Relaxed structures from a DFT study of one He atom in amorphous silicon oxycarbide with 9% C and no H (modelled as Si42C10O64)

They can include metastable forms, forms that only their symmetry keeps from distorting, and reference structures, such as a clean host or a free molecule. Many lattices were held, and may come from another functional. Learned potentials proposed many of the starting structures, and made any amorphous part.

A cell of the film with one added He (10 C, 1 He, 64 O and 42 Si atoms), relaxed in r2SCAN+rVV10:
117
Lattice="12.1767 0.158 0.2167 0.1586 11.6059 -0.4266 0.2166 -0.4225 12.1184" pbc="T T T"
Si 0.814 10.444 -0.285
Si 2.376 4.037 0.125
O 7.184 9.504 0.171
Si 4.476 6.004 0.273
C 4.901 7.828 0.519
C 3.718 2.782 0.556
Si 3.108 8.579 0.642
Si 11.934 4.818 0.836
Si 5.45 3.278 0.926
O 3.478 0.128 1.02
O 10.751 5.885 1.018
O 6.446 1.966 1.052
C 11.392 3.037 1.129
C 1.691 7.431 1.111
Si 9.445 2.857 1.222
O 0.531 10.078 1.268
C 8.337 4.488 1.388
Si 7.717 9.876 1.625
C 1.29 4.517 1.683
O 7.575 11.441 1.681
Si 3.152 1.524 1.785
O 3.805 5.735 1.821
O 3.154 9.621 1.886
Si 9.547 5.65 2.022
Si 0.573 8.629 1.987
O 9.265 9.656 2.018
O 1.586 1.725 2.191
O 11.293 8.119 2.235
Si 7.291 1.386 2.346
Si 2.227 6.037 2.277
Si 5.744 7.736 2.295
Si 0.523 2.949 2.389
O 5.706 3.869 2.449
O 8.939 7.071 2.419
O 8.78 2.037 2.486
O 6.398 6.295 2.575
O 6.904 8.844 2.558
Si 7.004 4.789 2.72
Si 9.82 8.372 2.791
O 5.246 10.838 2.984
O 3.941 1.558 3.202
Si 4.07 9.736 3.195
O 10.203 4.905 3.323
O 4.643 8.224 3.412
O 0.955 8.84 3.55
O 6.495 1.493 3.77
O 2.024 6.514 3.853
Si 5.086 0.75 4.017
O 12.214 3.08 4.162
O 7.714 4.55 4.171
O 9.794 8.441 4.4
O 3.167 10.309 4.374
Si 9.276 4.614 4.638
Si 1.14 7.674 4.66
O 9.828 3.231 5.281
O 11.902 7.133 5.266
O 9.526 5.933 5.54
Si 10.309 7.365 5.496
Si 3.48 11.399 5.534
O 4.705 0.57 5.597
Si 11.42 2.974 5.581
O 2.153 0.902 5.952
O 1.715 8.424 5.995
O 11.761 1.581 6.354
He 9.301 11.164 6.602
O 11.798 4.141 6.651
O 9.959 8.022 6.91
O 3.351 10.457 6.861
O 0.813 10.894 6.937
Si 0.881 0.872 6.962
Si 1.911 9.667 7.051
Si 11.15 4.535 8.097
O 1.336 1.825 8.199
O 9.597 4.019 8.242
O 11.3 6.14 8.204
Si 10.34 7.426 8.352
O 1.862 9.05 8.537
O 2.364 4.342 8.799
O 7.055 3.344 9.124
O 11.041 8.694 9.06
Si 1.333 3.113 9.22
O 4.965 4.92 9.165
O 9.037 6.89 9.159
O 3.366 6.966 9.215
Si 8.668 3.266 9.344
O 11.995 3.846 9.285
O 9.147 1.713 9.45
Si 3.439 5.342 9.539
Si 2.321 8.125 9.764
O 4.662 2.46 9.96
Si 5.712 3.721 9.977
O 9.887 10.939 10.075
O 6.886 7.849 10.22
O 1.152 7.166 10.395
Si 10.576 9.497 10.381
O 3.617 0.142 10.582
Si 8.424 7.407 10.56
Si 9.897 0.934 10.656
O 11.48 1.302 10.658
O 8.869 3.979 10.785
Si 3.563 1.726 10.923
C 1.818 2.461 10.91
O 5.311 9.816 11.001
O 9.503 8.513 11.089
C 2.671 9.205 11.275
O 11.893 9.712 11.255
Si 3.907 10.566 11.259
O 0.519 4.936 11.362
C 3.187 5.2 11.366
Si 6.122 8.512 11.495
Si 0.375 1.464 11.63
Si 1.582 6.157 11.599
O 8.244 6.279 11.715
C 6.066 4.26 11.79
Si 7.915 4.689 11.908
O 0.972 0.02 12.103
O 9.291 1.483 12.06

A cell of the film with one added He (10 C, 1 He, 64 O and 42 Si atoms), relaxed in r2SCAN+rVV10:
117
Lattice="12.1767 0.158 0.2167 0.1586 11.6059 -0.4266 0.2166 -0.4225 12.1184" pbc="T T T"
Si 0.811 10.444 -0.278
Si 2.373 4.038 0.132
O 7.18 9.505 0.177
Si 4.472 6.005 0.279
C 4.898 7.829 0.526
C 3.715 2.782 0.562
Si 3.105 8.58 0.648
Si 11.931 4.819 0.842
Si 5.447 3.278 0.932
O 3.474 0.129 1.027
O 10.747 5.885 1.022
O 6.442 1.966 1.058
C 11.388 3.037 1.135
C 1.687 7.432 1.117
Si 9.442 2.857 1.228
O 0.529 10.08 1.275
C 8.333 4.489 1.394
Si 7.713 9.877 1.631
C 1.286 4.518 1.689
O 7.571 11.442 1.689
Si 3.148 1.525 1.791
O 3.802 5.735 1.827
O 3.151 9.622 1.892
Si 9.543 5.65 2.027
Si 0.569 8.63 1.992
O 9.262 9.656 2.021
O 1.582 1.726 2.196
O 11.29 8.119 2.239
Si 2.223 6.038 2.283
Si 5.741 7.737 2.302
Si 7.288 1.387 2.353
Si 0.519 2.95 2.394
O 8.935 7.072 2.423
O 8.776 2.038 2.493
O 5.702 3.87 2.454
O 6.395 6.296 2.582
O 6.901 8.845 2.565
Si 7.001 4.79 2.726
Si 9.816 8.373 2.795
O 5.243 10.839 2.99
O 3.936 1.558 3.208
Si 4.067 9.736 3.201
O 10.199 4.908 3.329
O 4.64 8.224 3.418
O 0.95 8.841 3.556
O 6.49 1.495 3.776
O 2.021 6.515 3.859
Si 5.083 0.751 4.024
O 12.211 3.081 4.168
O 7.711 4.55 4.177
O 9.791 8.441 4.404
O 3.163 10.31 4.38
Si 9.272 4.616 4.644
Si 1.136 7.675 4.666
He 9.094 0.02 5.006
O 9.825 3.233 5.286
O 11.899 7.133 5.272
O 9.521 5.935 5.546
Si 10.305 7.365 5.501
Si 3.478 11.4 5.54
O 4.702 0.571 5.604
Si 11.417 2.975 5.587
O 2.151 0.903 5.96
O 1.712 8.425 6.001
O 11.758 1.582 6.36
O 11.795 4.142 6.657
O 9.958 8.024 6.915
O 3.349 10.457 6.867
O 0.812 10.896 6.944
Si 0.879 0.873 6.968
Si 1.909 9.668 7.058
Si 11.146 4.535 8.103
O 1.334 1.827 8.205
O 9.594 4.019 8.248
O 11.296 6.14 8.21
Si 10.336 7.427 8.357
O 1.86 9.05 8.544
O 2.36 4.344 8.806
O 7.051 3.344 9.13
O 11.039 8.695 9.067
Si 1.33 3.115 9.227
O 4.962 4.92 9.171
O 9.033 6.892 9.163
O 3.363 6.967 9.222
O 11.991 3.847 9.291
Si 8.665 3.265 9.35
O 9.143 1.713 9.456
Si 3.436 5.343 9.546
Si 2.319 8.125 9.77
O 4.658 2.46 9.965
Si 5.708 3.721 9.982
O 9.884 10.939 10.082
O 6.882 7.85 10.226
O 1.149 7.167 10.401
Si 10.573 9.497 10.388
O 3.613 0.142 10.588
Si 8.42 7.407 10.565
Si 9.893 0.935 10.662
O 11.477 1.303 10.664
O 8.866 3.978 10.791
Si 3.559 1.727 10.929
C 1.814 2.461 10.917
O 5.307 9.817 11.008
O 9.499 8.513 11.094
C 2.668 9.205 11.281
O 11.889 9.712 11.263
Si 3.903 10.567 11.266
O 0.516 4.937 11.368
C 3.184 5.2 11.372
Si 6.119 8.513 11.501
Si 0.371 1.465 11.636
Si 1.579 6.158 11.605
O 8.24 6.278 11.719
C 6.063 4.26 11.796
Si 7.911 4.689 11.914
O 0.968 0.02 12.108
O 9.287 1.482 12.066

A cell of the film with one added He (10 C, 1 He, 64 O and 42 Si atoms), relaxed in r2SCAN+rVV10:
117
Lattice="12.1767 0.158 0.2167 0.1586 11.6059 -0.4266 0.2166 -0.4225 12.1184" pbc="T T T"
Si 0.825 10.433 -0.274
Si 2.388 4.027 0.136
O 7.193 9.498 0.182
Si 4.487 5.995 0.283
C 4.913 7.819 0.531
C 3.729 2.772 0.567
Si 3.12 8.57 0.653
Si 11.945 4.809 0.846
Si 5.462 3.268 0.936
O 3.489 0.119 1.031
O 10.761 5.875 1.027
O 6.457 1.955 1.062
C 11.403 3.027 1.139
C 1.702 7.422 1.121
Si 9.456 2.847 1.233
O 0.542 10.069 1.279
C 8.347 4.479 1.398
Si 7.729 9.867 1.636
C 1.301 4.508 1.693
O 7.589 11.432 1.697
Si 3.162 1.515 1.795
O 3.816 5.725 1.831
O 3.166 9.612 1.896
Si 9.558 5.639 2.032
Si 0.584 8.619 1.997
O 9.277 9.644 2.025
O 1.596 1.716 2.199
O 11.306 8.107 2.246
Si 2.238 6.028 2.287
Si 5.755 7.728 2.307
Si 7.303 1.377 2.358
Si 0.533 2.94 2.399
O 8.95 7.06 2.43
O 8.791 2.029 2.498
O 5.717 3.86 2.458
O 6.408 6.286 2.588
O 6.916 8.834 2.569
Si 7.015 4.78 2.731
Si 9.831 8.361 2.8
O 5.258 10.83 2.994
O 3.95 1.549 3.213
Si 4.081 9.728 3.205
O 10.214 4.895 3.332
O 4.655 8.216 3.423
O 0.966 8.831 3.561
O 6.505 1.486 3.781
O 2.036 6.504 3.864
Si 5.097 0.742 4.028
O 12.226 3.07 4.173
O 7.726 4.54 4.181
O 9.805 8.432 4.41
O 3.176 10.303 4.383
Si 9.287 4.604 4.648
Si 1.152 7.664 4.67
O 9.84 3.222 5.291
O 11.914 7.124 5.278
O 9.537 5.923 5.549
Si 10.32 7.355 5.506
Si 3.493 11.391 5.544
O 4.716 0.562 5.607
Si 11.432 2.964 5.592
He 4.938 3.824 5.553
O 2.166 0.895 5.965
O 1.728 8.414 6.005
O 11.772 1.57 6.364
O 11.81 4.13 6.662
O 9.97 8.013 6.92
O 3.364 10.447 6.87
O 0.827 10.885 6.947
Si 0.893 0.862 6.973
Si 1.925 9.657 7.061
Si 11.161 4.524 8.107
O 1.347 1.816 8.21
O 11.31 6.129 8.213
O 9.609 4.007 8.252
Si 10.35 7.415 8.362
O 1.875 9.04 8.548
O 2.375 4.333 8.81
O 7.065 3.333 9.133
O 11.052 8.683 9.071
Si 1.344 3.104 9.232
O 4.977 4.909 9.175
O 9.047 6.88 9.169
O 3.378 6.956 9.226
O 12.006 3.837 9.297
Si 8.679 3.254 9.354
O 9.156 1.701 9.461
Si 3.451 5.333 9.55
Si 2.334 8.115 9.774
O 4.673 2.451 9.972
Si 5.724 3.711 9.986
O 9.899 10.928 10.088
O 6.897 7.839 10.232
O 1.165 7.157 10.405
Si 10.587 9.486 10.393
O 3.627 0.132 10.593
Si 8.435 7.395 10.57
Si 9.907 0.924 10.667
O 11.49 1.293 10.668
O 8.88 3.968 10.795
Si 3.574 1.716 10.934
C 1.828 2.451 10.922
O 5.321 9.806 11.011
O 9.513 8.501 11.1
C 2.682 9.195 11.286
O 11.904 9.7 11.268
Si 3.917 10.557 11.27
O 0.531 4.927 11.373
C 3.199 5.19 11.377
Si 6.133 8.504 11.506
Si 0.386 1.454 11.641
Si 1.594 6.148 11.609
O 8.255 6.268 11.725
C 6.078 4.25 11.8
Si 7.926 4.679 11.918
O 0.981 0.01 12.113
O 9.301 1.472 12.071

A cell of the film with one added He (10 C, 1 He, 64 O and 42 Si atoms), relaxed in r2SCAN+rVV10:
117
Lattice="12.1767 0.158 0.2167 0.1586 11.6059 -0.4266 0.2166 -0.4225 12.1184" pbc="T T T"
Si 0.801 10.455 -0.284
Si 2.363 4.05 0.126
O 7.17 9.518 0.171
Si 4.463 6.016 0.273
C 4.888 7.84 0.52
C 3.704 2.794 0.557
Si 3.095 8.591 0.642
Si 11.921 4.831 0.836
Si 5.437 3.29 0.927
O 3.463 0.141 1.02
O 10.737 5.897 1.017
O 6.432 1.978 1.052
C 11.379 3.049 1.129
C 1.677 7.444 1.111
Si 9.432 2.869 1.224
O 0.518 10.091 1.269
C 8.323 4.5 1.389
Si 7.704 9.889 1.626
C 1.276 4.53 1.684
O 7.562 11.453 1.685
Si 3.137 1.536 1.785
O 3.792 5.747 1.821
O 3.141 9.634 1.885
Si 9.533 5.662 2.022
Si 0.56 8.641 1.987
O 9.252 9.668 2.016
O 1.572 1.738 2.19
O 11.28 8.131 2.234
Si 7.278 1.398 2.347
Si 2.213 6.049 2.277
Si 5.731 7.749 2.296
Si 0.509 2.962 2.389
O 5.693 3.881 2.449
O 8.925 7.084 2.418
O 8.766 2.05 2.488
O 6.385 6.307 2.576
O 6.891 8.856 2.559
Si 6.991 4.802 2.721
Si 9.806 8.384 2.79
O 5.232 10.851 2.981
O 3.926 1.57 3.202
Si 4.056 9.748 3.194
O 10.189 4.92 3.323
O 4.63 8.236 3.412
O 0.94 8.852 3.55
O 6.48 1.506 3.77
O 2.011 6.526 3.853
Si 5.072 0.762 4.016
O 12.201 3.092 4.162
O 7.701 4.562 4.172
O 9.78 8.453 4.399
O 3.151 10.321 4.372
Si 9.262 4.627 4.639
Si 1.126 7.686 4.66
O 9.815 3.245 5.281
O 11.888 7.144 5.266
O 9.511 5.946 5.541
Si 10.295 7.377 5.496
Si 3.466 11.41 5.532
O 4.69 0.58 5.594
Si 11.406 2.986 5.582
O 2.139 0.914 5.952
O 1.701 8.436 5.995
O 11.746 1.593 6.354
He 7.802 1.293 6.744
O 11.786 4.152 6.652
O 9.947 8.036 6.91
O 3.337 10.468 6.859
O 0.801 10.907 6.938
Si 0.867 0.884 6.962
Si 1.898 9.679 7.051
Si 11.137 4.546 8.097
O 1.323 1.838 8.199
O 9.585 4.029 8.243
O 11.285 6.151 8.204
Si 10.326 7.438 8.351
O 1.849 9.062 8.537
O 2.351 4.354 8.8
O 7.041 3.355 9.124
O 11.028 8.706 9.061
Si 1.321 3.126 9.221
O 4.953 4.932 9.166
O 9.022 6.903 9.157
O 3.353 6.978 9.216
Si 8.655 3.276 9.345
O 11.982 3.859 9.286
O 9.132 1.723 9.452
Si 3.427 5.355 9.54
Si 2.308 8.136 9.764
O 4.65 2.473 9.964
Si 5.7 3.733 9.978
O 9.874 10.95 10.078
O 6.872 7.862 10.221
O 1.139 7.178 10.395
Si 10.563 9.508 10.382
O 3.604 0.154 10.582
Si 8.411 7.418 10.559
Si 9.883 0.945 10.658
O 11.466 1.315 10.658
O 8.856 3.989 10.786
Si 3.55 1.738 10.925
C 1.804 2.473 10.911
O 5.297 9.829 11.002
O 9.489 8.523 11.089
C 2.658 9.217 11.275
O 11.88 9.722 11.257
Si 3.893 10.579 11.259
O 0.506 4.948 11.363
C 3.174 5.212 11.367
Si 6.109 8.526 11.495
Si 0.361 1.476 11.631
Si 1.569 6.17 11.599
O 8.23 6.29 11.713
C 6.053 4.272 11.792
Si 7.902 4.701 11.909
O 0.957 0.032 12.102
O 9.277 1.494 12.062

A cell of the film with one added He (10 C, 1 He, 64 O and 42 Si atoms), relaxed in r2SCAN+rVV10:
117
Lattice="11.4653 -0.0098 0.0348 -0.0104 11.7536 -0.1837 0.0364 -0.1831 11.8966" pbc="T T T"
Si 0.856 6.266 -0.062
Si 11.257 8.872 -0.096
O 1.065 7.874 -0.024
Si 8.117 8.594 0.119
O 3.34 0.609 0.287
Si 2.538 3.955 0.335
Si 5.297 9.466 0.255
O 0.179 10.328 0.42
O 9.246 5.42 0.53
Si 5.563 3.941 0.599
O 1.114 3.336 0.828
Si 8.702 3.953 0.956
C 9.781 8.254 0.957
O 3.903 9.232 1.102
C 6.902 9.498 1.215
Si 9.974 6.467 1.54
C 3.885 3.928 1.597
C 7.865 1.149 1.677
C 0.26 5.882 1.673
C 7.016 4.074 1.785
Si 3.124 0.205 1.854
O 4.108 6.781 1.938
Si 0.352 10.883 1.914
O 11.154 0.588 2.024
Si 0.154 3.962 2.003
Si 7.478 11.166 2.01
C 9.928 3.238 2.126
O 1.936 10.975 2.146
O 9.064 10.804 2.208
O 4.537 11.413 2.205
Si 9.778 1.369 2.373
Si 3.738 8.29 2.416
O 6.783 6.857 2.486
Si 9.621 9.306 2.521
O 2.829 1.553 2.648
Si 6.953 2.468 2.741
Si 6.854 8.452 2.733
Si 3.883 5.399 2.754
O 2.141 8.115 2.865
Si 3.897 2.686 3.034
O 9.34 6.209 3.03
O 11.128 9.778 2.994
Si 6.724 5.367 3.132
Si 1.22 6.724 3.125
O 5.42 2.118 3.189
O 0.825 3.557 3.447
O 8.374 8.717 3.425
C 5.225 8.954 3.542
O 6.713 11.282 3.485
O 5.208 5.017 3.594
Si 5.152 10.786 3.56
Si 9.426 3.14 3.947
O 9.883 1.556 4.049
C 2.478 5.68 3.977
O 7.801 2.899 4.079
O 0.03 6.787 4.274
O 3.249 3.163 4.475
Si 10.07 6.015 4.481
Si 1.877 4.054 4.575
O 7.412 5.432 4.605
O 10.018 4.392 4.802
O 4.163 11.227 4.772
O 4.586 6.976 5.128
Si 5.478 8.28 5.241
Si 3.074 6.603 5.462
O 9.323 6.742 5.703
O 6.944 7.789 5.711
Si 7.743 6.389 5.863
O 2.149 7.906 5.877
O 1.132 4.099 6.034
Si 4.131 10.654 6.293
O 4.964 9.271 6.39
O 3.377 5.767 6.832
O 2.667 10.3 6.89
O 7.497 5.603 7.238
Si 1.978 8.855 7.216
O 5.015 -0.036 7.273
Si 0.893 4.457 7.606
O 0.458 9.174 7.685
O 1.25 6.004 8.036
O 10.831 4.542 8.197
Si 2.821 6.368 8.24
O 1.905 3.494 8.45
O 2.827 7.992 8.361
O 10.292 7.299 8.508
O 9.477 10.047 8.605
Si 5.792 0.05 8.659
O 6.62 1.432 8.685
Si 10.655 8.874 8.714
O 4.573 3.073 8.846
Si 7.461 5.346 8.83
O 6.865 10.625 8.774
Si 10.426 5.812 9.204
O 7.01 3.869 9.253
Si 3.225 3.775 9.361
O 3.453 5.415 9.379
O 6.365 6.392 9.413
Si 5.999 2.668 9.534
O 8.886 5.51 9.559
Si 8.255 10.524 9.63
O 4.553 0.206 9.72
He 0.6 0.67 10.17
O 11.084 8.963 10.25
O 11.357 5.787 10.577
O 8.296 0.161 10.744
O 8.249 9.272 10.653
O 3.02 3.1 10.826
Si 6.081 6.591 10.993
O 5.236 7.98 11.149
Si 4.758 0.467 11.308
C 5.906 2.058 11.374
O 5.436 10.768 11.499
O 8.626 2.758 11.554
O 5.544 5.145 11.571
Si 7.722 1.39 11.725
O 7.493 6.968 11.696
O 2.302 5.319 11.752

A cell of the film with one added He (10 C, 1 He, 64 O and 42 Si atoms), relaxed in r2SCAN+rVV10:
117
Lattice="11.4653 -0.0098 0.0348 -0.0104 11.7536 -0.1837 0.0364 -0.1831 11.8966" pbc="T T T"
Si 0.856 6.264 -0.062
Si 11.255 8.869 -0.097
O 1.064 7.872 -0.025
Si 8.115 8.59 0.118
O 3.339 0.608 0.287
Si 2.537 3.953 0.336
Si 5.296 9.462 0.254
O 0.176 10.326 0.418
O 9.245 5.417 0.529
Si 5.562 3.937 0.599
O 1.113 3.333 0.828
Si 8.701 3.95 0.955
C 9.78 8.251 0.955
O 3.903 9.227 1.102
C 6.901 9.494 1.214
Si 9.973 6.464 1.539
C 3.884 3.925 1.597
C 7.865 1.146 1.676
C 0.259 5.88 1.672
C 7.015 4.071 1.784
Si 3.123 0.202 1.853
O 4.108 6.777 1.939
Si 0.351 10.88 1.912
O 11.154 0.585 2.024
Si 0.152 3.959 2.003
Si 7.477 11.162 2.008
C 9.927 3.235 2.125
O 1.935 10.971 2.143
O 9.064 10.801 2.205
O 4.536 11.409 2.204
Si 9.778 1.366 2.372
Si 3.738 8.287 2.416
O 6.782 6.853 2.487
Si 9.62 9.302 2.519
O 2.829 1.548 2.65
Si 6.953 2.465 2.74
Si 6.853 8.448 2.733
Si 3.882 5.395 2.754
O 2.14 8.112 2.864
Si 3.896 2.682 3.034
O 9.339 6.205 3.029
O 11.128 9.774 2.991
Si 6.723 5.363 3.132
Si 1.219 6.721 3.125
O 5.419 2.115 3.189
O 0.822 3.554 3.448
O 8.373 8.714 3.424
C 5.225 8.951 3.542
O 6.713 11.278 3.483
O 5.207 5.011 3.595
Si 5.152 10.783 3.559
Si 9.426 3.137 3.946
O 9.882 1.553 4.049
C 2.476 5.677 3.977
O 7.801 2.897 4.077
O 0.029 6.785 4.273
O 3.246 3.159 4.474
Si 10.069 6.012 4.48
Si 1.875 4.051 4.575
O 7.411 5.428 4.606
O 10.017 4.389 4.801
O 4.163 11.225 4.771
O 4.585 6.973 5.125
Si 5.477 8.277 5.24
Si 3.073 6.599 5.461
O 9.323 6.741 5.701
O 6.943 7.786 5.711
Si 7.743 6.387 5.863
O 2.147 7.903 5.876
O 1.13 4.096 6.034
He 5.804 3.338 6.192
Si 4.13 10.651 6.292
O 4.962 9.268 6.388
O 3.377 5.764 6.832
O 2.665 10.298 6.888
O 7.499 5.602 7.238
Si 1.977 8.852 7.215
O 5.013 -0.039 7.272
Si 0.892 4.456 7.605
O 0.457 9.169 7.684
O 1.249 6.002 8.035
O 10.831 4.539 8.198
Si 2.821 6.366 8.24
O 1.904 3.492 8.45
O 2.827 7.989 8.36
O 10.29 7.295 8.508
O 9.476 10.042 8.604
Si 5.79 0.047 8.659
O 6.619 1.429 8.685
Si 10.654 8.87 8.712
O 4.57 3.069 8.85
Si 7.46 5.342 8.83
O 6.864 10.622 8.773
Si 10.425 5.809 9.205
O 7.008 3.866 9.251
Si 3.222 3.773 9.363
O 3.452 5.413 9.379
O 6.365 6.388 9.413
Si 5.997 2.665 9.534
O 8.885 5.506 9.56
Si 8.253 10.52 9.629
O 4.552 0.203 9.719
O 11.084 8.959 10.249
O 11.357 5.785 10.577
O 8.295 0.157 10.743
O 8.246 9.267 10.651
O 3.016 3.098 10.827
Si 6.079 6.587 10.992
O 5.234 7.976 11.148
Si 4.757 0.464 11.308
C 5.905 2.054 11.374
O 5.434 10.765 11.499
O 8.624 2.755 11.553
O 5.542 5.141 11.57
Si 7.721 1.387 11.724
O 7.491 6.963 11.697
O 2.302 5.317 11.753

A cell of the film with one added He (10 C, 1 He, 64 O and 42 Si atoms), relaxed in r2SCAN+rVV10:
117
Lattice="11.4653 -0.0098 0.0348 -0.0104 11.7536 -0.1837 0.0364 -0.1831 11.8966" pbc="T T T"
Si 0.856 6.256 -0.063
Si 11.255 8.861 -0.097
O 1.064 7.865 -0.025
Si 8.116 8.583 0.118
O 3.34 0.601 0.285
Si 2.538 3.945 0.333
Si 5.297 9.455 0.253
O 0.174 10.319 0.417
O 9.246 5.41 0.529
Si 5.563 3.93 0.597
O 1.114 3.326 0.826
Si 8.702 3.942 0.954
C 9.781 8.243 0.956
O 3.903 9.22 1.101
C 6.902 9.488 1.213
Si 9.974 6.457 1.539
C 3.885 3.918 1.595
C 7.865 1.139 1.675
C 0.26 5.872 1.672
C 7.016 4.064 1.783
Si 3.123 0.196 1.852
O 4.109 6.77 1.937
Si 0.351 10.874 1.911
O 11.154 0.579 2.022
Si 0.154 3.951 2.002
Si 7.478 11.156 2.007
C 9.927 3.228 2.125
O 1.935 10.964 2.14
O 9.064 10.794 2.205
O 4.535 11.402 2.203
Si 9.777 1.359 2.371
Si 3.739 8.279 2.415
O 6.783 6.847 2.486
Si 9.621 9.296 2.519
O 2.828 1.541 2.648
Si 6.953 2.458 2.739
Si 6.853 8.442 2.732
Si 3.883 5.388 2.753
O 2.141 8.105 2.864
Si 3.897 2.675 3.033
O 9.34 6.197 3.029
O 11.129 9.767 2.991
Si 6.724 5.356 3.131
Si 1.22 6.714 3.124
O 5.419 2.107 3.186
O 0.825 3.546 3.447
O 8.373 8.707 3.424
C 5.225 8.944 3.541
O 6.712 11.273 3.482
O 5.208 5.004 3.593
Si 5.152 10.776 3.558
Si 9.425 3.13 3.946
O 9.882 1.545 4.047
C 2.478 5.669 3.976
O 7.8 2.888 4.078
O 0.03 6.776 4.272
O 3.249 3.152 4.474
Si 10.07 6.004 4.48
Si 1.877 4.044 4.574
O 7.412 5.421 4.604
O 10.018 4.381 4.801
O 4.164 11.217 4.771
O 4.587 6.965 5.124
Si 5.478 8.27 5.239
Si 3.075 6.592 5.46
O 9.324 6.731 5.701
O 6.944 7.779 5.71
Si 7.743 6.379 5.861
O 2.149 7.895 5.875
O 1.132 4.089 6.033
He 8.215 11.636 6.117
Si 4.132 10.643 6.291
O 4.963 9.26 6.388
O 3.379 5.757 6.83
O 2.667 10.29 6.888
O 7.498 5.593 7.236
Si 1.978 8.845 7.214
O 5.015 -0.047 7.271
Si 0.894 4.448 7.604
O 0.459 9.162 7.683
O 1.251 5.994 8.034
O 10.833 4.532 8.196
Si 2.823 6.359 8.238
O 1.906 3.484 8.448
O 2.829 7.982 8.359
O 10.291 7.287 8.505
O 9.478 10.035 8.604
Si 5.792 0.039 8.658
O 6.621 1.421 8.684
Si 10.655 8.862 8.712
O 4.573 3.062 8.845
Si 7.46 5.335 8.828
O 6.864 10.614 8.774
Si 10.426 5.802 9.203
O 7.01 3.859 9.251
Si 3.225 3.765 9.36
O 3.454 5.405 9.377
O 6.366 6.382 9.412
Si 5.999 2.657 9.532
O 8.885 5.499 9.558
Si 8.254 10.513 9.629
O 4.554 0.196 9.718
O 11.085 8.949 10.248
O 11.357 5.778 10.576
O 8.297 0.15 10.743
O 8.249 9.26 10.651
O 3.02 3.09 10.825
Si 6.081 6.58 10.991
O 5.236 7.969 11.147
Si 4.758 0.457 11.307
C 5.907 2.047 11.372
O 5.434 10.757 11.498
O 8.626 2.747 11.552
O 5.543 5.134 11.569
Si 7.722 1.38 11.723
O 7.492 6.956 11.695
O 2.301 5.309 11.75

A cell of the film with one added He (10 C, 1 He, 64 O and 42 Si atoms), relaxed in r2SCAN+rVV10:
117
Lattice="11.4653 -0.0098 0.0348 -0.0104 11.7536 -0.1837 0.0364 -0.1831 11.8966" pbc="T T T"
Si 0.868 6.261 -0.062
Si 11.267 8.866 -0.097
O 1.076 7.87 -0.023
Si 8.128 8.588 0.117
O 3.352 0.604 0.284
Si 2.55 3.951 0.333
Si 5.309 9.459 0.253
O 0.185 10.325 0.416
O 9.258 5.414 0.529
Si 5.574 3.935 0.597
O 1.125 3.331 0.826
Si 8.714 3.947 0.954
C 9.792 8.248 0.955
O 3.915 9.224 1.101
C 6.914 9.492 1.213
Si 9.986 6.462 1.539
C 3.896 3.922 1.595
C 7.877 1.144 1.674
C 0.272 5.876 1.672
C 7.028 4.069 1.782
Si 3.135 0.199 1.85
O 4.121 6.774 1.938
Si 0.362 10.878 1.91
O 11.165 0.584 2.023
Si 0.165 3.956 2.002
Si 7.489 11.16 2.006
C 9.939 3.232 2.125
O 1.946 10.968 2.139
O 9.076 10.799 2.205
O 4.546 11.406 2.202
Si 9.789 1.364 2.371
Si 3.751 8.284 2.415
O 6.796 6.851 2.485
Si 9.633 9.3 2.519
O 2.839 1.546 2.645
Si 6.964 2.462 2.738
Si 6.866 8.446 2.732
Si 3.895 5.392 2.753
O 2.153 8.108 2.864
Si 3.908 2.679 3.031
O 9.353 6.203 3.03
O 11.14 9.772 2.99
Si 6.736 5.361 3.13
Si 1.232 6.718 3.124
O 5.43 2.111 3.185
O 0.836 3.55 3.446
O 8.385 8.713 3.424
C 5.238 8.948 3.541
O 6.723 11.278 3.48
O 5.22 5.009 3.593
Si 5.163 10.781 3.557
Si 9.436 3.134 3.946
O 9.892 1.549 4.047
C 2.49 5.673 3.976
O 7.811 2.893 4.077
O 0.043 6.779 4.274
O 3.26 3.155 4.472
Si 10.083 6.008 4.48
Si 1.889 4.047 4.574
O 7.424 5.426 4.604
O 10.029 4.385 4.801
O 4.174 11.222 4.769
O 4.598 6.97 5.123
Si 5.49 8.274 5.239
Si 3.087 6.596 5.459
O 9.336 6.735 5.702
O 6.956 7.782 5.711
Si 7.755 6.383 5.862
O 2.16 7.9 5.874
He 8.415 11.015 5.928
O 1.143 4.092 6.032
Si 4.143 10.648 6.29
O 4.975 9.265 6.387
O 3.391 5.762 6.83
O 2.678 10.294 6.886
O 7.51 5.595 7.236
Si 1.989 8.849 7.213
O 5.026 -0.043 7.27
Si 0.905 4.452 7.604
O 0.47 9.167 7.681
O 1.261 5.999 8.031
O 10.844 4.536 8.197
Si 2.833 6.363 8.238
O 1.917 3.488 8.448
O 2.839 7.987 8.359
O 10.303 7.292 8.505
O 9.491 10.04 8.606
Si 5.804 0.044 8.656
O 6.632 1.427 8.682
Si 10.668 8.866 8.712
O 4.584 3.068 8.845
Si 7.473 5.339 8.828
O 6.878 10.619 8.772
Si 10.438 5.807 9.204
O 7.022 3.863 9.252
Si 3.236 3.77 9.36
O 3.464 5.41 9.377
O 6.377 6.386 9.41
Si 6.01 2.662 9.531
O 8.897 5.503 9.558
Si 8.267 10.518 9.629
O 4.567 0.2 9.717
O 11.099 8.953 10.248
O 11.37 5.783 10.576
O 8.309 0.155 10.742
O 8.261 9.266 10.651
O 3.031 3.096 10.824
Si 6.092 6.585 10.99
O 5.247 7.974 11.146
Si 4.771 0.461 11.306
C 5.918 2.051 11.372
O 5.447 10.761 11.497
O 8.638 2.753 11.552
O 5.555 5.139 11.568
Si 7.734 1.385 11.723
O 7.504 6.961 11.694
O 2.314 5.315 11.751
